Relaxed structures: Pm-3m Ca3BiN(100) on P42/mnm SnO2(100)

2 cells of Ca3BiN(100) on 3 of SnO2(100), with [001] along [010]; the film is strained by −1.4% and −2.6% in the plane and +1.2% along its normal. The learned potential PET-MAD placed the film on the substrate, for up to three pairs of terminations. DFT then relaxed up to 6 Å on each side of the interface, with the rest of the substrate held and the rest of the film rigid, and the same atoms of each slab alone.

The interface (10 Bi, 30 Ca, 10 N, 48 O and 24 Sn atoms), relaxed in r2SCAN+rVV10:
122
Lattice="0 4.7519 0 -9.6145 0 0 0 0 60.48" pbc="T T F"
O -6.41 1.725 7.926
O -3.206 1.725 7.926
O -0.001 1.725 7.926
Sn -8.013 2.321 8.96
Sn -4.808 2.321 8.96
Sn -1.603 2.321 8.96
O -6.41 3.425 9.819
O -3.205 3.425 9.819
O 0 3.425 9.819
O -8.013 0.973 10.477
O -4.809 0.973 10.477
O -1.604 0.973 10.477
Sn -6.411 0.005 11.362
Sn -3.206 0.005 11.362
Sn -0.001 0.005 11.362
O -8.013 3.822 12.269
O -4.809 3.822 12.269
O -1.604 3.822 12.269
O -6.41 1.451 12.821
O -3.205 1.451 12.821
O 0 1.451 12.821
Sn -8.012 2.376 13.734
Sn -4.807 2.376 13.734
Sn -1.602 2.376 13.734
O -6.41 3.3 14.657
O -3.205 3.3 14.657
O 0 3.3 14.657
O -8.012 0.923 15.186
O -4.807 0.923 15.186
O -1.602 0.923 15.186
Sn -6.41 0 16.11
Sn -3.205 0 16.11
Sn 0 0 16.11
O -8.012 3.828 17.033
O -4.807 3.828 17.033
O -1.602 3.828 17.033
O -6.41 1.452 17.562
O -3.205 1.452 17.562
O 0 1.452 17.562
Sn -8.012 2.376 18.486
Sn -4.807 2.376 18.486
Sn -1.602 2.376 18.486
O -6.41 3.3 19.409
O -3.205 3.3 19.409
O 0 3.3 19.409
O -8.012 0.923 19.938
O -4.807 0.923 19.938
O -1.602 0.923 19.938
Sn -6.41 0 20.862
Sn -3.205 0 20.862
Sn 0 0 20.862
O -8.012 3.815 21.731
O -4.791 3.815 21.801
O -1.618 3.815 21.801
O -6.353 1.394 22.364
O -3.205 1.418 22.446
O -0.056 1.394 22.364
Sn -8.012 2.331 23.089
Sn -4.769 2.416 23.317
Sn -1.64 2.416 23.317
O -9.557 3.361 24.011
O -6.466 3.361 24.011
O -3.204 3.44 24.321
O -8.012 1.112 24.719
O -4.902 1.189 24.999
O -1.506 1.189 24.999
Sn -9.549 4.688 25.452
Sn -6.474 4.688 25.452
Sn -3.204 0.022 26.018
O -5.058 3.948 26.639
O -1.35 3.948 26.639
O -8.012 4.206 26.691
Ca -5.221 1.988 27.583
Ca -1.186 1.988 27.582
N -3.204 1.099 27.751
Ca -3.202 0.25 29.983
Ca -8.009 0.16 30.44
Bi -5.655 2.583 30.577
Bi -0.749 2.582 30.576
Ca -5.573 0.194 32.831
Ca -0.83 0.194 32.83
Ca -3.202 2.573 32.758
N -8.009 0.187 32.852
N -3.202 0.196 32.918
Ca -8.009 2.563 32.879
Ca -8.009 0.192 35.312
Ca -3.202 0.192 35.312
Bi -5.605 2.568 35.312
Bi -0.798 2.568 35.312
N -8.009 0.192 37.779
Ca -5.605 0.192 37.779
N -3.202 0.192 37.779
Ca -0.798 0.192 37.779
Ca -8.009 2.568 37.779
Ca -3.202 2.568 37.779
Ca -8.009 0.192 40.246
Ca -3.202 0.192 40.246
Bi -5.605 2.568 40.246
Bi -0.798 2.568 40.246
N -8.009 0.192 42.713
Ca -5.605 0.192 42.713
N -3.202 0.192 42.713
Ca -0.798 0.192 42.713
Ca -8.009 2.568 42.713
Ca -3.202 2.568 42.713
Ca -8.009 0.192 45.181
Ca -3.202 0.192 45.181
Bi -5.605 2.568 45.181
Bi -0.798 2.568 45.181
N -8.022 0.191 47.597
Ca -5.621 0.191 47.568
Ca -3.195 2.568 47.616
N -3.186 0.191 47.655
Ca -0.775 0.191 47.702
Ca -8.005 2.568 47.665
Bi -5.546 2.567 49.943
Ca -3.352 0.192 49.987
Ca -7.771 0.189 50.141
Bi -0.859 2.565 50.239
N -8.027 0.19 52.474
Ca -0.511 0.188 52.471
Ca -7.428 2.562 52.548

The strained slab of Pm-3m Ca3BiN(100) alone (10 Bi, 30 Ca and 10 N atoms), relaxed in r2SCAN+rVV10:
50
Lattice="0 4.7519 0 -9.6145 0 0 0 0 38.4" pbc="T T F"
Ca -3.76 2.532 6.904
N -3.164 0.153 6.976
Ca -1.06 0.156 7.029
Bi -0.741 2.531 9.216
Ca -3.442 0.155 9.314
Ca -7.862 0.155 9.475
Bi -5.673 2.531 9.49
Ca -0.823 0.155 11.745
N -8.024 0.155 11.794
N -3.193 0.155 11.825
Ca -8.008 2.531 11.842
Ca -3.212 2.531 11.786
Ca -5.591 0.155 11.879
Ca -8.007 0.156 14.269
Ca -3.2 0.156 14.269
Bi -5.604 2.532 14.269
Bi -0.796 2.532 14.269
N -8.007 0.156 16.737
Ca -5.604 0.156 16.737
N -3.2 0.156 16.737
Ca -0.796 0.156 16.737
Ca -8.007 2.532 16.737
Ca -3.2 2.532 16.737
Ca -8.007 0.156 19.204
Ca -3.2 0.156 19.204
Bi -5.604 2.532 19.204
Bi -0.796 2.532 19.204
N -8.007 0.156 21.671
Ca -5.604 0.156 21.671
N -3.2 0.156 21.671
Ca -0.796 0.156 21.671
Ca -8.007 2.532 21.671
Ca -3.2 2.532 21.671
Ca -8.007 0.156 24.138
Ca -3.2 0.156 24.138
Bi -5.604 2.532 24.138
Bi -0.796 2.532 24.138
Ca -5.619 0.155 26.526
N -8.021 0.154 26.554
N -3.185 0.154 26.612
Ca -8.004 2.531 26.622
Ca -3.193 2.531 26.574
Ca -0.773 0.154 26.659
Ca -3.351 0.155 28.944
Bi -5.545 2.53 28.901
Ca -7.769 0.152 29.099
Bi -0.857 2.528 29.196
N -8.025 0.154 31.432
Ca -0.51 0.152 31.428
Ca -7.426 2.526 31.506

The interface (10 Bi, 30 Ca, 10 N, 48 O and 24 Sn atoms), relaxed in r2SCAN+rVV10:
122
Lattice="0 4.7519 0 -9.6145 0 0 0 0 60.48" pbc="T T F"
O -6.41 1.725 7.733
O -3.206 1.725 7.733
O -0.001 1.725 7.733
Sn -8.013 2.321 8.767
Sn -4.808 2.321 8.767
Sn -1.603 2.321 8.767
O -6.41 3.425 9.626
O -3.205 3.425 9.626
O 0 3.425 9.626
O -8.013 0.973 10.284
O -4.809 0.973 10.284
O -1.604 0.973 10.284
Sn -6.411 0.005 11.169
Sn -3.206 0.005 11.169
Sn -0.001 0.005 11.169
O -8.013 3.822 12.076
O -4.809 3.822 12.076
O -1.604 3.822 12.076
O -6.41 1.451 12.628
O -3.205 1.451 12.628
O 0 1.451 12.628
Sn -8.012 2.376 13.541
Sn -4.807 2.376 13.541
Sn -1.602 2.376 13.541
O -6.41 3.3 14.464
O -3.205 3.3 14.464
O 0 3.3 14.464
O -8.012 0.923 14.993
O -4.807 0.923 14.993
O -1.602 0.923 14.993
Sn -6.41 0 15.917
Sn -3.205 0 15.917
Sn 0 0 15.917
O -8.012 3.828 16.84
O -4.807 3.828 16.84
O -1.602 3.828 16.84
O -6.41 1.452 17.369
O -3.205 1.452 17.369
O 0 1.452 17.369
Sn -8.012 2.376 18.293
Sn -4.807 2.376 18.293
Sn -1.602 2.376 18.293
O -6.41 3.3 19.216
O -3.205 3.3 19.216
O 0 3.3 19.216
O -8.012 0.923 19.745
O -4.807 0.923 19.745
O -1.602 0.923 19.745
Sn -6.41 0 20.669
Sn -3.205 0 20.669
Sn 0 0 20.669
O -8.007 3.817 21.544
O -4.809 3.822 21.602
O -1.611 3.822 21.583
O -6.38 1.438 22.128
O -3.22 1.46 22.149
O -0.025 1.406 22.155
Sn -7.999 2.351 22.947
Sn -4.798 2.389 23.112
Sn -1.647 2.417 23.07
O -9.56 3.343 23.815
O -6.468 3.334 23.924
O -3.235 3.388 24.022
O -7.978 1.052 24.543
O -4.853 1.025 24.646
O -1.626 1.056 24.57
Sn -0.008 0.024 25.189
Sn -6.441 4.668 25.428
Sn -3.238 4.704 25.678
O -1.412 3.76 26.178
O -4.973 3.931 26.509
O -8.15 4.222 26.552
Ca -0.263 3.543 28.065
Bi -2.512 1.284 28.211
Ca -5.069 1.18 30.249
Ca -2.844 3.575 30.361
N -0.162 3.526 30.495
Ca -0.434 1.157 30.65
N -5.174 3.553 30.71
Ca -7.462 3.551 30.824
Bi -7.527 1.171 33.034
Bi -2.704 1.171 33.019
Ca -5.035 3.55 33.014
Ca -0.355 3.54 33.047
Ca -5.105 1.17 35.485
Ca -0.298 1.17 35.485
Ca -7.509 3.546 35.485
N -5.105 3.546 35.485
Ca -2.701 3.546 35.485
N -0.298 3.546 35.485
Bi -7.509 1.17 37.952
Bi -2.701 1.17 37.952
Ca -5.105 3.546 37.952
Ca -0.298 3.546 37.952
Ca -5.105 1.17 40.42
Ca -0.298 1.17 40.42
Ca -7.509 3.546 40.42
N -5.105 3.546 40.42
Ca -2.701 3.546 40.42
N -0.298 3.546 40.42
Bi -7.509 1.17 42.887
Bi -2.701 1.17 42.887
Ca -5.105 3.546 42.887
Ca -0.298 3.546 42.887
Ca -5.105 1.17 45.354
Ca -0.298 1.17 45.354
Ca -7.509 3.546 45.354
N -5.105 3.546 45.354
Ca -2.701 3.546 45.354
N -0.298 3.546 45.354
Bi -7.511 1.167 47.783
Bi -2.721 1.169 47.787
Ca -5.162 3.544 47.798
Ca -0.225 3.542 47.836
Ca -2.652 3.543 50.007
Ca -5.242 1.169 50.207
N -0.364 3.542 50.162
N -4.956 3.543 50.373
Ca -7.645 3.543 50.485
Ca -0.203 1.166 50.608
Bi -7.281 1.167 52.724
Ca -5.28 3.546 52.669

The strained slab of Pm-3m Ca3BiN(100) alone (10 Bi, 30 Ca and 10 N atoms), relaxed in r2SCAN+rVV10:
50
Lattice="0 4.7519 0 -9.6145 0 0 0 0 38.4" pbc="T T F"
Bi -2.545 1.205 6.893
Ca -0.548 3.581 6.905
Ca -5.024 1.205 9.073
Ca -2.87 3.581 9.126
N -0.174 3.581 9.184
Ca -0.468 1.205 9.406
N -5.203 3.581 9.473
Ca -7.49 3.581 9.607
Bi -7.555 1.205 11.809
Bi -2.724 1.206 11.808
Ca -5.059 3.581 11.799
Ca -0.381 3.581 11.843
Ca -5.133 1.206 14.264
Ca -0.326 1.206 14.264
Ca -7.537 3.582 14.264
N -5.133 3.582 14.264
Ca -2.73 3.582 14.264
N -0.326 3.582 14.264
Bi -7.537 1.206 16.731
Bi -2.73 1.206 16.731
Ca -5.133 3.582 16.731
Ca -0.326 3.582 16.731
Ca -5.133 1.206 19.198
Ca -0.326 1.206 19.198
Ca -7.537 3.582 19.198
N -5.133 3.582 19.198
Ca -2.73 3.582 19.198
N -0.326 3.582 19.198
Bi -7.537 1.206 21.666
Bi -2.73 1.206 21.666
Ca -5.133 3.582 21.666
Ca -0.326 3.582 21.666
Ca -5.133 1.206 24.133
Ca -0.326 1.206 24.133
Ca -7.537 3.582 24.133
N -5.133 3.582 24.133
Ca -2.73 3.582 24.133
N -0.326 3.582 24.133
Bi -7.539 1.204 26.562
Bi -2.75 1.205 26.566
Ca -5.19 3.581 26.577
Ca -0.253 3.579 26.615
Ca -2.68 3.579 28.786
N -0.392 3.578 28.941
Ca -5.27 1.205 28.986
N -4.985 3.579 29.151
Ca -7.673 3.579 29.264
Ca -0.232 1.202 29.387
Ca -5.308 3.583 31.448
Bi -7.309 1.203 31.503
